Relaxed point defects in V5Co (Cmmm)

Each is one defect in a periodic cell, named by the atoms that it adds and removes. Nearby atoms may have rearranged, and its site needn't be the most stable one. Unless it was free, the lattice is the bulk crystal's, which may come from another functional.

Sn in place of one V atom (Co10SnV49, net moment 2 μB), relaxed in r2SCAN:
60
Lattice="-7.3831 6.144 0 -14.7662 0 0 -5.9065 0 8.4024" pbc="T T T"
V -5.925 0 0.002
V -2.977 0 0.002
Sn 0 0 0
V -7.383 2.013 0
V -4.418 2.012 0.002
V -16.302 2.165 0.003
V -8.919 3.979 0.003
V -14.766 4.131 0
V -11.801 4.132 0.002
Co -13.218 0 2.142
Co -10.334 0 2.107
Co -7.379 0 2.119
Co -4.432 0 2.117
V -17.728 2.03 2.106
V -14.766 2.017 2.104
V -11.804 2.026 2.101
V -8.858 1.993 2.11
V -5.907 1.999 2.107
V -19.187 4.118 2.101
V -13.29 4.145 2.107
V -10.345 4.114 2.106
V -7.383 4.127 2.104
V -16.241 4.151 2.11
Co -1.551 0 2.152
V -14.765 0 4.204
V -11.818 0 4.184
V -8.855 0 4.219
V -5.908 0 4.199
V -2.953 0 4.201
V -10.336 2.044 4.201
V -19.2 2.056 4.206
V -16.239 2.056 4.196
V -13.295 2.052 4.187
V -7.378 2.052 4.215
V -20.678 4.092 4.187
V -17.719 4.1 4.201
V -14.761 4.092 4.215
V -11.817 4.088 4.206
V -8.856 4.088 4.196
Co -19.121 0 6.251
Co -16.241 0 6.286
Co -13.293 0 6.284
Co -10.338 0 6.296
Co -7.455 0 6.26
V -20.672 2.017 6.299
V -17.71 2.03 6.296
V -14.766 1.999 6.296
V -11.815 1.993 6.292
V -8.869 2.026 6.302
V -22.149 4.145 6.296
V -16.252 4.118 6.302
V -13.289 4.127 6.299
V -10.327 4.114 6.296
V -19.198 4.151 6.292
V -17.695 0 8.401
V -14.747 0 8.401
V -16.255 2.012 8.401
V -19.137 2.165 8.399
V -11.754 3.979 8.399
V -23.638 4.132 8.401

Sn in place of one Co atom (Co9SnV50, net moment 2.9 μB), relaxed in r2SCAN:
60
Lattice="-7.3831 6.144 0 -14.7662 0 0 -5.9065 0 8.4024" pbc="T T T"
V -2.974 0 0.004
V -13.289 2.045 0
V -5.906 4.099 0
Sn -13.29 0 2.101
Co -10.308 0 2.098
Co -7.369 0 2.099
Co -4.444 0 2.102
Co -1.505 0 2.103
V -17.715 1.976 2.104
V -8.864 1.976 2.097
V -5.906 1.984 2.101
V -14.858 2.119 2.103
V -11.721 2.119 2.099
V -19.104 4.025 2.099
V -7.475 4.025 2.103
V -16.247 4.168 2.097
V -13.29 4.16 2.101
V -10.332 4.168 2.104
V -8.839 0 4.197
V -5.908 0 4.216
V -2.979 0 4.213
V -19.21 2.046 4.216
V -13.29 2.045 4.202
V -7.371 2.044 4.215
V -16.25 2.068 4.22
V -10.328 2.065 4.215
V -20.673 4.099 4.202
V -17.711 4.079 4.215
V -14.754 4.1 4.215
V -11.826 4.098 4.216
V -8.867 4.076 4.22
V -14.864 0 4.274
V -11.712 0 4.279
Co -19.197 0 6.311
Co -16.243 0 6.302
Co -13.289 0 6.293
Co -10.323 0 6.302
Co -7.397 0 6.301
V -20.668 2.013 6.302
V -17.724 2.014 6.303
V -14.762 2.014 6.3
V -11.818 2.013 6.302
V -8.86 1.994 6.302
V -22.145 4.13 6.3
V -19.201 4.131 6.302
V -16.243 4.15 6.302
V -13.285 4.131 6.302
V -10.341 4.13 6.303
V -17.622 0 8.33
V -6.007 0 8.325
V -14.741 0 8.391
V -11.812 0 8.387
V -13.276 2.046 8.388
V -10.348 2.044 8.389
V -22.157 2.065 8.388
V -16.236 2.068 8.383
V -23.619 4.076 8.383
V -20.659 4.098 8.388
V -17.731 4.1 8.389
V -14.774 4.079 8.388
